Relaxed structures: P63/mmc Ti2AlN(0001) on Pm-3m LaZn(111)

3 cells of Ti2AlN(0001) on 1 of LaZn(111), with [01-10] along [10-1]; the film is strained by +2.5% and +2.5% in the plane and −1.2% along its normal. The learned potential PET-MAD placed the film on the substrate, for up to three pairs of terminations. DFT then relaxed up to 6 Å on each side of the interface, with the rest of the substrate held and the rest of the film rigid, and the same atoms of each slab alone.

The interface (6 Al, 6 La, 6 N, 12 Ti and 6 Zn atoms), relaxed in r2SCAN+rVV10:
36
Lattice="5.2841 0 0 -2.642 4.5761 0 0 0 38.4" pbc="T T F"
La 2.635 4.564 6.957
Zn -0.006 3.041 7.85
La 2.64 1.522 8.966
Zn 2.639 4.576 9.991
La -0.007 3.049 11.094
Zn 2.642 1.525 12.143
La 0 0 13.222
Zn 0.011 3.042 14.203
La 2.654 1.52 15.211
La -0.026 3.051 17.369
Zn 2.614 4.573 18.181
Zn 2.615 1.52 18.351
Ti 1.728 0.002 20.421
Ti 4.362 1.513 20.422
Ti 1.737 3.04 20.42
N 0.852 1.519 21.525
N 3.492 3.04 21.526
N 0.845 4.57 21.526
Ti 2.611 1.518 22.672
Ti -0.031 3.044 22.66
Ti 2.611 4.568 22.669
Al 4.373 1.52 24.881
Al 1.731 3.046 24.881
Al -0.911 4.571 24.881
Ti 2.611 1.519 27.067
Ti -0.031 3.044 27.067
Ti 2.611 4.57 27.067
N 0.851 1.519 28.193
N 3.492 3.044 28.193
N 0.851 4.57 28.193
Ti 4.375 1.517 29.34
Ti 1.733 3.042 29.34
Ti -0.909 4.567 29.34
Al 2.623 1.514 31.548
Al -0.019 3.04 31.548
Al 2.623 4.565 31.548

The strained slab of P63/mmc Ti2AlN(0001) alone (6 Al, 6 N and 12 Ti atoms), relaxed in r2SCAN+rVV10:
24
Lattice="5.2841 0 0 -2.642 4.5761 0 0 0 25.6" pbc="T T F"
Ti 4.366 1.522 7.225
Ti 1.723 3.047 7.225
Ti -0.919 4.572 7.225
N 0.842 1.521 8.32
N 3.483 3.046 8.319
N 0.842 4.571 8.32
Ti 2.603 1.52 9.462
Ti -0.039 3.046 9.462
Ti 2.603 4.571 9.462
Al 4.366 1.524 11.682
Al 1.724 3.049 11.682
Al -0.918 4.575 11.682
Ti 2.604 1.523 13.868
Ti -0.038 3.048 13.868
Ti 2.604 4.573 13.868
N 0.843 1.522 14.994
N 3.485 3.048 14.994
N 0.843 4.573 14.994
Ti 4.367 1.52 16.141
Ti 1.725 3.046 16.141
Ti -0.917 4.571 16.141
Al 2.616 1.518 18.349
Al -0.026 3.043 18.349
Al 2.616 4.569 18.349

The interface (6 Al, 6 La, 6 N, 12 Ti and 6 Zn atoms), relaxed in r2SCAN+rVV10:
36
Lattice="5.2841 0 0 -2.642 4.5761 0 0 0 38.4" pbc="T T F"
Zn -0.006 3.044 7.047
La 2.636 1.517 7.6
Zn 2.635 4.568 8.642
La -0.006 3.049 9.949
Zn 2.642 1.527 10.863
La 0 0 11.983
Zn 0 3.051 13.062
La 2.651 1.532 14.332
Zn 0.025 0.007 14.9
La 0.019 3.053 16.799
La -0.002 0.01 17.725
Zn 2.642 1.534 18.041
Ti 0.865 1.537 20.261
Ti 3.509 3.018 20.272
Ti 0.822 4.56 20.265
N 2.614 1.513 21.388
N -0.028 3.038 21.382
N 2.611 4.563 21.4
Ti 4.376 1.507 22.515
Ti 1.737 3.043 22.518
Ti -0.916 4.566 22.516
Al 0.851 1.515 24.742
Al 3.493 3.04 24.742
Al 0.851 4.566 24.742
Ti 4.373 1.513 26.928
Ti 1.731 3.039 26.928
Ti -0.911 4.564 26.928
N 2.613 1.513 28.053
N -0.029 3.039 28.053
N 2.613 4.564 28.053
Ti 0.853 1.511 29.201
Ti 3.495 3.036 29.201
Ti 0.853 4.562 29.201
Al 4.385 1.509 31.408
Al 1.743 3.034 31.408
Al -0.899 4.559 31.408

The interface (6 Al, 6 La, 6 N, 12 Ti and 6 Zn atoms), relaxed in r2SCAN+rVV10:
36
Lattice="5.2841 0 0 -2.642 4.5761 0 0 0 38.4" pbc="T T F"
Zn -0.006 3.044 7.316
La 2.636 1.517 7.869
Zn 2.635 4.568 8.912
La -0.006 3.049 10.218
Zn 2.642 1.527 11.132
La 0 0 12.252
Zn 0 3.051 13.331
La 2.658 1.519 14.546
Zn -2.622 4.569 15.218
La 0.028 3.038 16.805
Zn 2.66 1.52 17.866
La -2.627 4.572 18.183
Al -1.27 2.232 20.085
Al 1.365 2.342 20.083
Al -0.046 4.568 20.083
Ti -2.624 4.573 21.97
Ti 2.656 1.524 22.348
Ti 0.017 3.049 22.353
N 0.89 1.509 23.405
N -1.757 3.063 23.402
N 0.913 4.575 23.401
Ti -0.847 1.491 24.531
Ti 1.794 3.08 24.535
Ti -0.904 4.573 24.533
Al 2.657 1.521 26.747
Al 0.015 3.047 26.747
Al -2.627 4.572 26.747
Ti -0.869 1.522 28.957
Ti 1.773 3.047 28.957
Ti -0.869 4.572 28.957
N 0.891 1.523 30.065
N -1.751 3.048 30.065
N 0.891 4.574 30.065
Ti 2.653 1.519 31.178
Ti 0.011 3.044 31.178
Ti -2.631 4.57 31.178

The strained slab of P63/mmc Ti2AlN(0001) alone (6 Al, 6 N and 12 Ti atoms), relaxed in r2SCAN+rVV10:
24
Lattice="5.2841 0 0 -2.642 4.5761 0 0 0 25.6" pbc="T T F"
Al -0.852 1.525 7.234
Al 1.789 3.051 7.234
Al -0.852 4.575 7.234
Ti 2.669 1.524 9.423
Ti 0.027 3.049 9.424
Ti -2.615 4.575 9.424
N 0.907 1.522 10.582
N -1.735 3.048 10.582
N 0.907 4.573 10.582
Ti -0.857 1.518 11.716
Ti 1.785 3.043 11.716
Ti -0.857 4.569 11.717
Al 2.668 1.52 13.918
Al 0.026 3.045 13.918
Al -2.616 4.57 13.918
Ti -0.857 1.52 16.129
Ti 1.785 3.045 16.129
Ti -0.857 4.57 16.129
N 0.903 1.521 17.236
N -1.739 3.046 17.236
N 0.903 4.572 17.236
Ti 2.665 1.517 18.35
Ti 0.023 3.042 18.35
Ti -2.619 4.568 18.35
